Relaxed structures: Fm-3m Ir(100) on Cmcm ZrSi2(010)

9 cells of Ir(100) on 5 of ZrSi2(010), with [01-1] along [10-2]; the film is strained by +1.3% and +0.8% in the plane and −0.7% along its normal. The learned potential PET-MAD placed the film on the substrate, for up to three pairs of terminations. DFT then relaxed up to 6 Å on each side of the interface, with the rest of the substrate held and the rest of the film rigid, and the same atoms of each slab alone.

The interface (Ir63Si40Zr20), relaxed in r2SCAN+rVV10:
123
Lattice="-7.3272 3.682 0 -3.6636 -7.3641 0 0 0 40.32" pbc="T T F"
Zr -8.247 -3.683 7.309
Zr -4.583 -3.683 7.309
Zr -8.247 -0.001 7.309
Zr -4.583 -0.001 7.309
Zr -0.92 -0.001 7.309
Si -6.413 -5.526 7.646
Si -2.75 -5.526 7.646
Si -6.413 -1.844 7.646
Si -2.75 -1.844 7.646
Si -6.413 1.838 7.646
Si -4.581 -5.524 9.334
Si -8.244 -1.842 9.334
Si -4.581 -1.842 9.334
Si -0.917 -1.842 9.334
Si -4.581 1.84 9.334
Zr -10.076 -3.684 10.241
Zr -6.413 -3.684 10.241
Zr -2.749 -3.684 10.241
Zr -6.413 -0.002 10.241
Zr -2.749 -0.002 10.241
Si -6.411 -5.523 12.353
Si -2.748 -5.523 12.353
Si -8.243 -3.682 12.354
Si -4.58 -3.682 12.354
Si -6.411 -1.841 12.353
Si -2.748 -1.841 12.353
Si -8.243 0 12.354
Si -4.58 0 12.354
Si -0.916 0 12.354
Si -6.411 1.841 12.353
Zr -4.58 -5.523 14.491
Zr -8.243 -1.841 14.491
Zr -4.58 -1.841 14.491
Zr -0.916 -1.841 14.491
Zr -4.58 1.841 14.491
Si -10.075 -3.682 15.286
Si -6.411 -3.682 15.286
Si -2.748 -3.682 15.286
Si -6.411 0 15.286
Si -2.748 0 15.286
Si -4.556 -3.684 16.802
Si -8.243 -3.641 16.798
Si -4.604 0.002 16.803
Si -0.916 -0.04 16.799
Si -8.243 0 16.889
Zr -6.412 -5.522 17.539
Zr -2.797 -5.56 17.631
Zr -6.378 -1.89 17.637
Zr -2.782 -1.792 17.637
Zr -6.362 1.879 17.631
Si -5.907 -3.866 19.646
Si -3.255 0.187 19.646
Si -4.767 -6.026 19.651
Si -8.057 -5.018 19.65
Si -10.074 -3.679 19.795
Si -4.572 -1.845 19.796
Si -2.799 -4.258 20.101
Si -7.667 -1.892 20.102
Si -1.497 -1.787 20.103
Si -6.363 0.582 20.103
Ir -8.245 0.002 21.485
Ir -4.587 -4.807 21.637
Ir -7.12 -3.688 21.633
Ir -2.042 0.01 21.634
Ir -4.573 1.13 21.639
Ir -9.49 -2.421 21.75
Ir -5.829 -1.249 21.748
Ir -6.999 2.425 21.747
Ir -3.331 -2.428 21.758
Ir -6.412 -5.521 23.648
Ir -3.975 -6.724 23.659
Ir -8.849 -4.318 23.657
Ir -2.757 -4.29 23.66
Ir -5.217 -3.073 23.659
Ir -7.638 -1.85 23.661
Ir -1.521 -1.827 23.662
Ir -3.945 -0.604 23.659
Ir -6.404 0.612 23.659
Ir -4.583 -4.907 25.534
Ir -7.023 -3.681 25.534
Ir -9.46 -2.455 25.533
Ir -3.362 -2.457 25.532
Ir -5.799 -1.22 25.532
Ir -8.244 0.002 25.531
Ir -2.138 0.005 25.534
Ir -4.578 1.23 25.534
Ir -7.027 2.461 25.533
Ir -3.97 -6.747 27.444
Ir -6.412 -5.52 27.444
Ir -8.854 -4.293 27.444
Ir -2.748 -4.293 27.444
Ir -5.191 -3.065 27.444
Ir -7.633 -1.838 27.444
Ir -1.527 -1.838 27.444
Ir -3.97 -0.61 27.444
Ir -6.412 0.617 27.444
Ir -4.581 -4.908 29.362
Ir -7.023 -3.68 29.362
Ir -9.465 -2.453 29.362
Ir -3.359 -2.453 29.362
Ir -5.802 -1.226 29.362
Ir -8.244 0.002 29.362
Ir -2.138 0.002 29.362
Ir -4.581 1.229 29.362
Ir -7.023 2.456 29.362
Ir -3.969 -6.751 31.277
Ir -6.411 -5.523 31.277
Ir -8.854 -4.296 31.277
Ir -2.748 -4.296 31.277
Ir -5.19 -3.068 31.277
Ir -7.633 -1.841 31.277
Ir -1.527 -1.841 31.277
Ir -3.969 -0.614 31.277
Ir -6.411 0.614 31.277
Ir -4.577 -4.911 33.08
Ir -7.019 -3.683 33.08
Ir -9.462 -2.456 33.08
Ir -3.356 -2.456 33.08
Ir -5.798 -1.229 33.08
Ir -8.241 -0.001 33.08
Ir -2.135 -0.001 33.08
Ir -4.577 1.226 33.08
Ir -7.019 2.453 33.08

The strained slab of Fm-3m Ir(100) alone (Ir63), relaxed in r2SCAN+rVV10:
63
Lattice="-7.3272 3.682 0 -3.6636 -7.3641 0 0 0 25.6" pbc="T T F"
Ir -4.581 -4.901 7.149
Ir -7.023 -3.674 7.149
Ir -9.465 -2.447 7.149
Ir -3.359 -2.447 7.149
Ir -5.802 -1.219 7.149
Ir -8.244 0.008 7.149
Ir -2.138 0.008 7.149
Ir -4.58 1.235 7.149
Ir -7.023 2.463 7.149
Ir -3.97 -6.742 8.965
Ir -6.412 -5.515 8.965
Ir -8.855 -4.287 8.965
Ir -2.749 -4.287 8.965
Ir -5.191 -3.06 8.965
Ir -7.633 -1.833 8.965
Ir -1.528 -1.833 8.965
Ir -3.97 -0.605 8.965
Ir -6.412 0.622 8.965
Ir -4.58 -4.901 10.878
Ir -7.023 -3.674 10.878
Ir -9.465 -2.446 10.878
Ir -3.359 -2.446 10.878
Ir -5.802 -1.219 10.878
Ir -8.244 0.008 10.877
Ir -2.138 0.008 10.877
Ir -4.58 1.236 10.877
Ir -7.023 2.463 10.878
Ir -3.97 -6.742 12.799
Ir -6.413 -5.514 12.799
Ir -8.855 -4.287 12.799
Ir -2.749 -4.287 12.799
Ir -5.191 -3.059 12.799
Ir -7.634 -1.832 12.799
Ir -1.528 -1.832 12.799
Ir -3.97 -0.605 12.799
Ir -6.413 0.623 12.799
Ir -4.581 -4.902 14.717
Ir -7.024 -3.674 14.717
Ir -9.466 -2.447 14.717
Ir -3.36 -2.447 14.717
Ir -5.802 -1.22 14.717
Ir -8.245 0.007 14.717
Ir -2.139 0.008 14.717
Ir -4.581 1.235 14.717
Ir -7.024 2.462 14.717
Ir -3.97 -6.745 16.632
Ir -6.412 -5.517 16.632
Ir -8.854 -4.29 16.632
Ir -2.748 -4.29 16.632
Ir -5.191 -3.063 16.632
Ir -7.633 -1.835 16.632
Ir -1.527 -1.835 16.632
Ir -3.97 -0.608 16.632
Ir -6.412 0.619 16.632
Ir -4.578 -4.905 18.434
Ir -7.02 -3.678 18.434
Ir -9.463 -2.45 18.434
Ir -3.356 -2.45 18.434
Ir -5.799 -1.223 18.434
Ir -8.241 0.005 18.434
Ir -2.135 0.005 18.434
Ir -4.578 1.232 18.434
Ir -7.02 2.459 18.434

The interface (Ir63Si40Zr20), relaxed in r2SCAN+rVV10:
123
Lattice="-7.3272 3.682 0 -3.6636 -7.3641 0 0 0 40.32" pbc="T T F"
Si -4.582 -5.525 7.023
Si -8.246 -1.843 7.023
Si -4.582 -1.843 7.023
Si -0.919 -1.843 7.023
Si -4.582 1.839 7.023
Zr -10.078 -3.683 7.612
Zr -6.414 -3.683 7.612
Zr -2.751 -3.683 7.612
Zr -6.414 -0.001 7.612
Zr -2.751 -0.001 7.612
Si -6.412 -5.522 9.726
Si -2.748 -5.522 9.726
Si -8.245 -3.681 9.729
Si -4.581 -3.681 9.729
Si -6.412 -1.84 9.726
Si -2.748 -1.84 9.726
Si -8.245 0.001 9.729
Si -4.581 0.001 9.729
Si -0.918 0.001 9.729
Si -6.412 1.842 9.726
Zr -4.58 -5.523 11.877
Zr -8.243 -1.841 11.877
Zr -4.58 -1.841 11.877
Zr -0.916 -1.841 11.877
Zr -4.58 1.841 11.877
Si -10.075 -3.682 12.672
Si -6.411 -3.682 12.672
Si -2.748 -3.682 12.672
Si -6.411 0 12.672
Si -2.748 0 12.672
Si -8.243 -3.682 14.213
Si -4.58 -3.682 14.213
Si -8.243 0 14.213
Si -4.58 0 14.213
Si -0.916 0 14.213
Zr -6.411 -5.523 15.008
Zr -2.748 -5.523 15.008
Zr -6.411 -1.841 15.008
Zr -2.748 -1.841 15.008
Zr -6.411 1.841 15.008
Si -2.777 -3.685 17.134
Si -4.585 -1.812 17.142
Si -2.723 0.009 17.134
Si -8.24 1.818 17.137
Si -4.579 -5.518 17.173
Si -10.044 -3.686 17.183
Si -6.434 -3.677 17.191
Si -8.246 -1.869 17.188
Si -6.412 0.001 17.173
Si -4.575 1.867 17.19
Zr -0.882 -0.072 19.238
Zr -8.331 -0.033 19.248
Zr -4.603 -3.587 19.261
Zr -4.497 0.032 19.258
Zr -8.24 -3.688 19.439
Si -2.734 -1.825 19.901
Si -3.019 -5.637 20.376
Si -6.099 -5.389 20.445
Si -6.557 -1.55 20.438
Si -6.318 1.56 20.39
Ir -10.143 -4.017 21.798
Ir -6.367 -3.359 21.84
Ir -8.594 -1.808 21.84
Ir -4.267 1.758 21.801
Ir -3.946 -4.348 22.085
Ir -5.173 -0.69 22.091
Ir -7.611 0.61 22.083
Ir -1.584 0.568 22.086
Ir -2.746 -1.898 22.174
Ir -3.362 -6.201 23.942
Ir -5.817 -4.943 23.94
Ir -2.149 -3.769 23.949
Ir -8.255 -3.728 23.85
Ir -7.033 -1.28 23.944
Ir -0.876 -1.289 23.945
Ir -5.777 1.183 23.944
Ir -4.615 -2.492 23.954
Ir -3.341 -0.017 23.955
Ir -3.985 -4.342 25.837
Ir -6.433 -3.115 25.821
Ir -8.858 -1.91 25.818
Ir -2.746 -1.891 25.826
Ir -5.189 -0.648 25.84
Ir -7.634 0.551 25.836
Ir -1.511 0.564 25.838
Ir -3.966 1.813 25.821
Ir -6.391 3.017 25.818
Ir -3.359 -6.184 27.742
Ir -5.801 -4.956 27.742
Ir -8.244 -3.729 27.742
Ir -2.138 -3.729 27.742
Ir -4.58 -2.502 27.742
Ir -7.022 -1.274 27.742
Ir -0.916 -1.274 27.742
Ir -3.359 -0.047 27.742
Ir -5.801 1.18 27.742
Ir -3.97 -4.344 29.659
Ir -6.412 -3.117 29.659
Ir -8.855 -1.89 29.659
Ir -2.749 -1.89 29.659
Ir -5.191 -0.662 29.659
Ir -7.633 0.565 29.659
Ir -1.527 0.565 29.659
Ir -3.97 1.793 29.659
Ir -6.412 3.02 29.659
Ir -3.358 -6.187 31.575
Ir -5.801 -4.96 31.575
Ir -8.243 -3.732 31.575
Ir -2.137 -3.732 31.575
Ir -4.579 -2.505 31.575
Ir -7.022 -1.278 31.575
Ir -0.916 -1.278 31.575
Ir -3.358 -0.05 31.575
Ir -5.801 1.177 31.575
Ir -3.966 -4.347 33.377
Ir -6.409 -3.12 33.377
Ir -8.851 -1.892 33.377
Ir -2.745 -1.892 33.377
Ir -5.187 -0.665 33.377
Ir -7.63 0.562 33.377
Ir -1.524 0.562 33.377
Ir -3.966 1.79 33.377
Ir -6.409 3.017 33.377

The interface (Ir63Si40Zr20), relaxed in r2SCAN+rVV10:
123
Lattice="-7.3272 3.682 0 -3.6636 -7.3641 0 0 0 40.32" pbc="T T F"
Si -6.416 -5.528 7.035
Si -2.752 -5.528 7.035
Si -8.241 -3.681 7.036
Si -4.578 -3.681 7.036
Si -6.416 -1.846 7.035
Si -2.752 -1.846 7.035
Si -8.241 0.001 7.036
Si -4.578 0.001 7.036
Si -0.914 0.001 7.036
Si -6.416 1.836 7.035
Zr -4.581 -5.526 9.209
Zr -8.245 -1.844 9.209
Zr -4.581 -1.844 9.209
Zr -0.917 -1.844 9.209
Zr -4.581 1.838 9.209
Si -10.076 -3.684 9.951
Si -6.413 -3.684 9.951
Si -2.749 -3.684 9.951
Si -6.413 -0.002 9.951
Si -2.749 -0.002 9.951
Si -8.243 -3.682 11.51
Si -4.58 -3.682 11.51
Si -8.243 0 11.51
Si -4.58 0 11.51
Si -0.916 0 11.51
Zr -6.411 -5.523 12.305
Zr -2.748 -5.523 12.305
Zr -6.411 -1.841 12.305
Zr -2.748 -1.841 12.305
Zr -6.411 1.841 12.305
Si -4.58 -5.523 14.443
Si -10.075 -3.682 14.441
Si -6.411 -3.682 14.441
Si -2.748 -3.682 14.441
Si -8.243 -1.841 14.443
Si -4.58 -1.841 14.443
Si -0.916 -1.841 14.443
Si -6.411 0 14.441
Si -2.748 0 14.441
Si -4.58 1.841 14.443
Zr -8.254 -3.675 16.556
Zr -4.568 -3.677 16.578
Zr -8.216 -0.002 16.56
Zr -4.565 -0.019 16.57
Zr -0.914 -0.001 16.569
Si -10.062 -1.861 17.315
Si -6.378 -1.817 17.336
Si -6.552 -5.536 17.525
Si -2.605 -1.876 17.591
Si -6.401 1.859 17.61
Si -4.618 -5.554 18.773
Si -8.235 -1.832 18.839
Si -4.517 -1.818 18.897
Zr -6.378 -3.572 19.522
Zr -2.813 -3.828 19.632
Zr -6.235 0.021 19.638
Zr -10.191 -3.666 19.72
Zr -2.693 -0.02 19.686
Si -8.211 1.446 20.546
Si -4.439 2.211 20.582
Ir -4.905 -1.973 21.333
Ir -3.781 -5.499 21.957
Ir -8.675 -3.065 21.96
Ir -7.443 -0.656 21.97
Ir -1.368 -0.539 22.032
Ir -6.279 1.817 21.998
Ir -6.211 -4.311 22.052
Ir -2.575 -3.073 22.118
Ir -3.816 0.524 22.055
Ir -5.628 -6.142 23.904
Ir -8.075 -4.895 23.885
Ir -10.505 -3.663 23.895
Ir -4.426 -3.662 23.882
Ir -6.815 -2.449 23.856
Ir -9.318 -1.259 23.864
Ir -3.209 -1.239 23.92
Ir -5.644 -0.059 23.881
Ir -8.059 1.196 23.911
Ir -3.81 -5.528 25.786
Ir -6.252 -4.292 25.795
Ir -8.677 -3.068 25.775
Ir -2.575 -3.09 25.797
Ir -5.018 -1.847 25.782
Ir -7.466 -0.636 25.777
Ir -1.346 -0.635 25.778
Ir -3.813 0.616 25.777
Ir -6.232 1.829 25.776
Ir -5.63 -6.145 27.698
Ir -8.072 -4.918 27.698
Ir -10.514 -3.691 27.698
Ir -4.408 -3.691 27.698
Ir -6.851 -2.463 27.698
Ir -9.293 -1.236 27.698
Ir -3.187 -1.236 27.698
Ir -5.63 -0.009 27.698
Ir -8.072 1.219 27.698
Ir -3.798 -5.533 29.615
Ir -6.241 -4.306 29.615
Ir -8.683 -3.078 29.615
Ir -2.577 -3.078 29.615
Ir -5.019 -1.851 29.615
Ir -7.462 -0.624 29.615
Ir -1.356 -0.624 29.615
Ir -3.798 0.604 29.615
Ir -6.241 1.831 29.615
Ir -5.629 -6.149 31.531
Ir -8.071 -4.921 31.531
Ir -10.514 -3.694 31.531
Ir -4.408 -3.694 31.531
Ir -6.85 -2.466 31.531
Ir -9.293 -1.239 31.531
Ir -3.187 -1.239 31.531
Ir -5.629 -0.012 31.531
Ir -8.071 1.216 31.531
Ir -3.795 -5.536 33.333
Ir -6.237 -4.309 33.333
Ir -8.679 -3.081 33.333
Ir -2.573 -3.081 33.333
Ir -5.016 -1.854 33.333
Ir -7.458 -0.627 33.333
Ir -1.352 -0.627 33.333
Ir -3.795 0.601 33.333
Ir -6.237 1.828 33.333
